Relaxed surfaces of BaO4 (P63/mmc)

Miller indices refer to the conventional cell with roughly a = 4.8 Å, c = 7.4 Å. A slab's termination, or an adsorbate's site, needn't be the most stable one. Unless it was free, the lattice is the bulk crystal's, which may come from another functional.

A (0001) slab (4 Ba and 16 O atoms, net moment 8 μB), relaxed in r2SCAN+rVV10:
20
Lattice="4.78 0 0 -2.39 4.1396 0 0 0 27.9959" pbc="T T F"
O 0 0 7.813
O 0 2.76 8.093
Ba 2.39 1.38 8.802
O 0 0 9.117
O 0 2.76 9.443
O 0 0 11.514
O 2.39 1.38 11.551
Ba 0 2.76 12.266
O 0 0 12.807
O 2.39 1.38 12.92
O 0 2.76 15.076
O 0 0 15.188
Ba 2.39 1.38 15.73
O 0 2.76 16.445
O 0 0 16.482
O 2.39 1.38 18.553
O 0 0 18.879
Ba 0 2.76 19.194
O 2.39 1.38 19.903
O 0 0 20.183

A (20-21) slab (12 Ba and 48 O atoms, net moment 24 μB), relaxed in r2SCAN+rVV10 with the first 26 atoms held:
60
Lattice="4.78 0 0 2.39 15.0212 0 0 0 29.0886" pbc="T T F"
O 2.39 1.215 12.235
O 2.39 11.108 12.201
O 4.78 7.258 12.532
O 2.39 12.422 12.577
O 2.39 3.444 12.874
O 4.78 8.571 12.909
O 2.39 4.685 13.23
Ba 4.78 0.214 13.384
Ba 4.78 11.385 13.715
O 2.39 6.914 13.869
O 4.78 3.027 14.19
O 2.39 8.155 14.225
O 4.78 14.198 14.522
O 4.78 4.341 14.567
O 2.39 0.49 14.898
O 2.39 10.384 14.864
O 2.39 11.625 15.22
Ba 4.78 7.154 15.373
Ba 2.39 3.304 15.705
O 2.39 13.854 15.859
O 4.78 0.074 16.214
O 4.78 9.968 16.18
O 2.39 6.117 16.512
O 4.78 11.281 16.556
O 4.78 2.303 16.853
O 2.39 7.431 16.888
O 4.78 1.887 8.033
O 4.78 12.895 8.395
O 4.78 3.041 8.617
O 4.78 14.148 8.853
Ba 2.39 1.772 9.59
O 4.78 7.574 9.826
Ba 2.39 13.059 9.849
O 4.78 8.851 9.944
O 2.39 4.376 10.312
O 4.78 0.581 10.546
O 2.39 5.649 10.756
O 4.78 11.375 10.798
O 4.78 1.836 11.124
O 4.78 12.604 11.241
Ba 2.39 8.298 11.473
Ba 4.78 4.589 11.727
O 4.78 14.999 11.819
O 4.78 3.54 17.27
Ba 4.78 13.95 17.362
Ba 2.39 10.241 17.615
O 4.78 5.935 17.848
O 2.39 1.682 17.965
O 4.78 7.164 18.291
O 2.39 12.89 18.332
O 2.39 2.937 18.543
O 2.39 14.163 18.777
O 4.78 9.688 19.144
Ba 2.39 5.48 19.24
O 4.78 10.965 19.263
Ba 4.78 1.746 19.499
O 4.78 4.391 20.236
O 2.39 0.477 20.471
O 4.78 5.643 20.693
O 2.39 1.631 21.056

A (20-23) slab (14 Ba and 56 O atoms, net moment 20 μB), relaxed in r2SCAN+rVV10 with the first 28 atoms held:
70
Lattice="4.78 0 0 2.39 19.0454 0 0 0 28.4113" pbc="T T F"
O 2.39 3.723 12.166
O 2.39 8.26 12.428
Ba 2.39 16.815 12.506
O 4.78 6.353 12.608
O 2.39 12.768 12.665
Ba 4.78 2.306 12.767
O 4.78 10.861 12.845
O 4.78 15.397 13.106
O 2.39 0.917 13.392
O 4.78 7.332 13.45
O 4.78 11.897 13.736
O 4.78 16.433 13.997
Ba 2.39 5.942 14.075
O 2.39 1.895 14.234
O 2.39 14.526 14.177
Ba 2.39 10.479 14.336
O 2.39 19.034 14.414
O 4.78 4.525 14.676
O 4.78 9.09 14.962
O 2.39 15.505 15.019
O 4.78 1.024 15.305
O 4.78 5.561 15.566
Ba 4.78 14.116 15.644
O 2.39 3.653 15.746
O 4.78 10.069 15.804
Ba 4.78 18.652 15.906
O 2.39 8.161 15.983
O 2.39 12.698 16.245
O 4.78 0.31 8.108
O 4.78 5.587 8.411
O 4.78 1.532 8.583
O 2.39 8.752 9.315
O 4.78 6.486 9.382
Ba 2.39 0.551 9.506
Ba 2.39 5.249 9.822
O 2.39 13.776 9.914
O 2.39 9.855 9.992
O 4.78 3.652 10.088
O 2.39 18.361 10.055
O 4.78 0.433 10.793
O 2.39 14.744 10.825
O 4.78 4.527 11.039
O 4.78 16.917 10.954
Ba 4.78 8.689 11.067
O 2.39 2.733 11.22
Ba 4.78 13.43 11.349
O 2.39 7.179 11.566
O 2.39 11.805 11.772
O 4.78 17.962 11.76
O 2.39 4.617 16.639
O 2.39 17.505 16.651
O 2.39 9.242 16.845
Ba 4.78 2.991 17.062
O 2.39 13.688 17.192
Ba 4.78 7.732 17.344
O 4.78 11.894 17.373
O 2.39 18.55 17.458
O 2.39 1.677 17.586
O 4.78 15.988 17.619
O 4.78 12.77 18.323
O 2.39 6.567 18.42
O 4.78 17.106 18.356
O 2.39 2.645 18.497
Ba 2.39 11.172 18.59
Ba 2.39 15.87 18.906
O 4.78 9.935 19.029
O 2.39 7.669 19.096
O 4.78 14.89 19.828
O 4.78 10.834 20
O 4.78 16.112 20.303

A (10-10) slab (6 Ba and 24 O atoms, net moment 12 μB), relaxed in r2SCAN+rVV10 with the first 14 atoms held:
30
Lattice="4.78 0 0 0 7.2198 0 0 0 28.2189" pbc="T T F"
O 2.39 1.159 12.04
O 2.39 2.451 12.04
O 2.39 4.769 12.04
O 2.39 6.06 12.04
Ba 0 1.805 13.42
O 0 4.732 13.42
O 0 6.098 13.42
O 2.39 1.122 14.799
O 2.39 2.488 14.799
Ba 2.39 5.415 14.799
O 0 1.159 16.179
O 0 2.451 16.179
O 0 4.769 16.179
O 0 6.06 16.179
O 0 1.159 7.899
O 0 2.451 7.899
O 2.39 4.741 9.342
O 2.39 6.089 9.342
Ba 2.39 1.805 9.355
Ba 0 5.415 10.643
O 0 1.113 10.678
O 0 2.497 10.678
O 2.39 4.723 17.541
O 2.39 6.107 17.541
Ba 2.39 1.805 17.576
O 0 1.131 18.877
O 0 2.479 18.877
Ba 0 5.415 18.864
O 2.39 4.769 20.32
O 2.39 6.061 20.32

A (10-11) slab (6 Ba and 24 O atoms, net moment 8 μB), relaxed in r2SCAN+rVV10 with the first 12 atoms held:
30
Lattice="4.78 0 0 2.39 8.3224 0 0 0 26.6546" pbc="T T F"
O 4.78 1.359 11.491
O 4.78 7.049 11.572
O 2.39 5.21 12.108
O 4.78 2.545 12.171
O 2.39 6.33 12.751
Ba 2.39 1.266 13.028
Ba 4.78 5.084 13.627
O 4.78 0.019 13.904
O 4.78 1.139 14.546
O 2.39 3.805 14.484
O 4.78 7.623 15.082
O 2.39 4.99 15.163
O 2.39 3.672 8.111
O 4.78 6.828 8.412
O 4.78 8.055 8.823
O 2.39 4.713 8.928
Ba 4.78 3.597 9.569
O 2.39 2.021 10.088
Ba 2.39 7.196 10.152
O 2.39 3.062 10.867
O 4.78 5.815 10.945
O 2.39 0.534 15.709
O 4.78 3.287 15.787
Ba 2.39 7.476 16.502
O 4.78 4.329 16.566
Ba 2.39 2.752 17.086
O 4.78 1.636 17.727
O 4.78 6.617 17.831
O 4.78 7.843 18.242
O 4.78 2.677 18.544

A (20-23) slab (14 Ba and 56 O atoms, net moment 28 μB), relaxed in r2SCAN+rVV10 with the first 32 atoms held:
70
Lattice="4.78 0 0 2.39 19.0454 0 0 0 29.5065" pbc="T T F"
O 2.39 3.653 12.371
O 4.78 10.069 12.428
Ba 4.78 18.652 12.53
O 2.39 8.161 12.608
O 2.39 12.698 12.869
O 2.39 4.632 13.213
O 2.39 17.263 13.155
O 2.39 9.197 13.499
Ba 4.78 3.243 13.838
O 2.39 13.734 13.76
O 4.78 11.827 13.94
O 2.39 18.242 13.997
Ba 4.78 7.78 14.099
O 4.78 16.334 14.177
O 2.39 1.825 14.439
O 2.39 6.39 14.725
O 4.78 12.805 14.782
O 4.78 17.37 15.068
O 2.39 2.861 15.329
Ba 2.39 11.416 15.407
O 4.78 0.954 15.509
O 2.39 7.369 15.566
O 4.78 5.462 15.746
Ba 2.39 15.953 15.669
O 4.78 9.999 16.008
O 4.78 14.563 16.294
O 4.78 1.933 16.351
O 4.78 6.498 16.637
O 4.78 11.034 16.899
Ba 2.39 0.544 16.976
O 2.39 9.127 17.078
O 4.78 15.542 17.136
O 2.39 3.029 8.228
O 4.78 6.06 9.042
O 2.39 3.952 9.181
Ba 4.78 2.566 9.651
O 4.78 7.165 9.689
O 4.78 11.192 9.725
O 2.39 0.829 9.954
O 2.39 14.294 10.634
O 4.78 12.136 10.659
O 2.39 1.778 10.865
Ba 2.39 6.024 10.879
O 4.78 0.103 11.124
Ba 2.39 10.745 11.152
O 2.39 15.376 11.336
O 4.78 4.583 11.379
O 4.78 9.119 11.517
O 4.78 1.103 12.033
O 4.78 5.654 12.264
Ba 4.78 14.15 12.395
Ba 2.39 5.046 17.111
O 2.39 13.542 17.242
O 2.39 18.092 17.473
O 2.39 10.077 17.989
O 2.39 14.613 18.127
O 4.78 3.82 18.171
O 4.78 0.047 18.383
Ba 4.78 8.451 18.354
Ba 4.78 13.172 18.628
O 4.78 17.418 18.641
O 2.39 7.06 18.847
O 4.78 4.901 18.873
O 4.78 18.366 19.553
O 2.39 8.004 19.781
O 2.39 12.031 19.817
Ba 2.39 16.63 19.855
O 4.78 15.243 20.325
O 2.39 13.135 20.464
O 4.78 16.166 21.279

A (11-22) slab (12 Ba and 48 O atoms, net moment 24 μB), relaxed in r2SCAN+rVV10 with the first 20 atoms held:
60
Lattice="8.2793 0 0 0 8.6587 0 0 0 26.5184" pbc="T T F"
O 0 1.338 11.906
O 2.76 1.307 11.886
O 1.38 5.636 11.886
O 4.14 5.667 11.906
Ba 5.52 1.876 12.263
Ba 6.899 6.206 12.263
O 0 2.414 12.619
O 2.76 2.446 12.64
O 4.14 6.744 12.619
O 1.38 6.775 12.64
O 4.14 0.018 13.899
O 0 4.348 13.899
O 5.52 4.317 13.878
O 6.899 8.646 13.878
Ba 1.38 0.557 14.256
Ba 2.76 4.886 14.256
O 4.14 1.095 14.612
O 6.899 1.126 14.633
O 0 5.424 14.612
O 5.52 5.456 14.633
O 6.61 3.682 6.361
O 5.808 8.011 6.361
O 6.045 2.66 6.813
O 6.374 6.989 6.813
O 1.311 0.118 8.148
O 2.829 4.447 8.148
Ba 6.897 0.585 8.681
Ba 5.522 4.915 8.681
O 1.312 1.138 8.995
O 2.828 5.467 8.995
O 4.643 2.29 9.452
O 7.776 6.619 9.452
O 7.163 3.016 9.783
O 5.256 7.346 9.783
O 4.285 3.249 10.299
O 8.134 7.578 10.299
Ba 1.483 3.46 10.413
Ba 2.657 7.789 10.413
O 6.874 3.932 10.796
O 5.545 8.262 10.796
O 1.406 2.83 15.723
O 2.734 7.16 15.723
Ba 6.796 3.302 16.105
Ba 5.623 7.632 16.105
O 3.994 3.514 16.219
O 0.146 7.843 16.219
O 1.116 3.746 16.736
O 3.023 8.075 16.736
O 0.504 0.143 17.066
O 3.636 4.472 17.066
O 5.452 1.295 17.523
O 6.967 5.624 17.523
Ba 2.757 1.848 17.837
Ba 1.382 6.177 17.837
O 5.451 2.315 18.37
O 6.968 6.645 18.37
O 2.235 4.102 19.706
O 1.905 8.432 19.706
O 1.669 3.081 20.158
O 2.471 7.41 20.158

A (10-12) slab (8 Ba and 32 O atoms, net moment 16 μB), relaxed in r2SCAN+rVV10 with the first 20 atoms held:
40
Lattice="4.78 0 0 0 10.985 0 0 0 27.656" pbc="T T F"
O 2.39 2.07 11.499
O 0 3.983 11.594
O 2.39 9.476 11.594
Ba 0 8.011 12.014
O 2.39 6.522 12.406
O 2.39 2.968 12.529
Ba 0 1.479 12.921
O 2.39 0.015 13.341
O 0 5.507 13.341
O 2.39 7.42 13.436
O 0 9.935 14.22
O 2.39 0.863 14.315
O 0 6.356 14.315
Ba 2.39 4.891 14.735
O 0 3.402 15.127
O 0 10.833 15.25
Ba 2.39 9.344 15.642
O 2.39 2.387 16.062
O 0 7.88 16.062
O 0 4.3 16.157
O 0 0.557 7.774
O 0 1.581 8.551
O 0 5.36 9.019
Ba 2.39 0.224 9.545
O 0 9.797 9.832
O 0 6.208 10.049
Ba 2.39 4.807 10.382
O 0 3.15 10.581
O 2.39 8.651 10.567
O 0 10.685 10.872
O 2.39 6.67 16.784
O 2.39 3.221 17.075
O 0 8.704 17.089
Ba 0 1.563 17.274
O 2.39 0.163 17.607
O 2.39 7.558 17.824
Ba 0 6.146 18.111
O 2.39 1.01 18.637
O 2.39 4.789 19.105
O 2.39 5.813 19.882

A (10-13) slab (10 Ba and 40 O atoms, net moment 12 μB), relaxed in r2SCAN+rVV10 with the first 22 atoms held:
50
Lattice="4.78 0 0 2.39 14.365 0 0 0 28.3592" pbc="T T F"
O 4.78 3.046 12.137
O 2.39 7.79 12.061
O 4.78 9.651 12.516
O 2.39 1.872 12.863
Ba 4.78 0.336 12.966
O 4.78 13.183 13.101
O 2.39 8.439 13.177
Ba 4.78 6.922 13.313
O 2.39 5.385 13.416
O 2.39 11.971 13.762
O 4.78 4.211 14.142
O 4.78 13.832 14.218
O 2.39 6.072 14.597
O 2.39 12.658 14.944
Ba 4.78 11.122 15.047
O 2.39 9.604 15.182
O 4.78 4.86 15.258
Ba 2.39 3.343 15.393
O 4.78 1.807 15.496
O 4.78 8.393 15.843
O 2.39 0.633 16.222
O 2.39 10.253 16.298
O 4.78 0.04 7.921
O 4.78 1.001 8.811
O 2.39 12.73 9.434
Ba 4.78 14.087 9.356
O 4.78 4.899 9.878
O 4.78 10.949 9.93
O 2.39 13.534 10.513
O 4.78 2.423 10.988
O 4.78 5.54 11.048
O 4.78 11.771 10.978
Ba 2.39 4.088 11.104
Ba 2.39 10.595 11.305
O 4.78 8.967 11.382
O 2.39 1.251 11.647
O 4.78 2.428 16.712
O 4.78 9.076 16.977
Ba 2.39 7.448 17.054
O 4.78 12.504 17.311
Ba 2.39 13.955 17.255
O 2.39 1.256 17.371
O 4.78 6.273 17.381
O 2.39 4.51 17.846
O 4.78 7.095 18.43
O 4.78 13.144 18.481
O 2.39 5.314 18.925
Ba 4.78 3.957 19.004
O 2.39 2.678 19.548
O 2.39 3.639 20.438

A (21-30) slab (14 Ba and 56 O atoms, net moment 19.2 μB), relaxed in r2SCAN+rVV10 with the first 26 atoms held:
70
Lattice="7.2198 0 0 0 12.6468 0 0 0 26.7524" pbc="T T F"
Ba 1.805 6.323 11.551
O 4.732 6.323 11.551
O 6.098 6.323 11.551
O 1.122 3.613 12.072
O 2.488 3.613 12.072
Ba 5.415 3.613 12.072
O 1.159 0.903 12.594
O 2.451 0.903 12.594
O 4.769 0.903 12.594
O 6.06 0.903 12.594
Ba 1.805 10.84 13.115
O 4.732 10.84 13.115
O 6.098 10.84 13.115
O 1.122 8.13 13.637
O 2.488 8.13 13.637
Ba 5.415 8.13 13.637
O 1.159 5.42 14.159
O 2.451 5.42 14.159
O 4.769 5.42 14.159
O 6.06 5.42 14.159
Ba 1.805 2.71 14.68
O 4.732 2.71 14.68
O 6.098 2.71 14.68
O 1.122 0 15.202
O 2.488 0 15.202
Ba 5.415 0 15.202
O 0.838 8.245 6.473
O 7.129 7.483 6.769
O 1.124 0.22 7.898
O 2.46 0.219 7.902
O 5.963 3.87 8.185
Ba 1.785 10.335 8.426
O 4.685 9.992 8.48
O 6.044 10.018 8.497
O 5.379 4.518 9.038
Ba 5.417 7.497 9.201
O 1.14 4.556 9.425
O 2.439 4.553 9.419
O 2.455 7.84 9.388
O 1.123 7.954 9.567
Ba 1.788 1.768 10.005
O 6.082 1.751 10.043
O 4.743 1.825 10.058
Ba 5.373 11.751 10.537
O 1.08 11.669 10.579
O 2.51 11.672 10.574
O 6.051 9.109 11.148
O 4.694 9.101 11.159
O 1.084 9.869 15.593
O 2.441 9.861 15.604
Ba 1.763 7.219 16.215
O 4.689 7.301 16.173
O 6.12 7.298 16.179
O 1.133 4.498 16.694
O 2.472 4.573 16.71
Ba 5.398 4.556 16.747
O 4.733 11.016 17.186
O 4.75 1.768 17.327
O 6.049 1.77 17.334
O 6.065 11.13 17.365
Ba 1.807 11.473 17.551
O 1.769 1.805 17.715
Ba 5.395 8.635 18.326
O 1.076 8.978 18.272
O 2.434 8.953 18.256
O 2.353 2.454 18.568
O 4.734 6.103 18.854
O 6.07 6.104 18.851
O 3.52 11.487 19.983
O 4.448 10.725 20.279
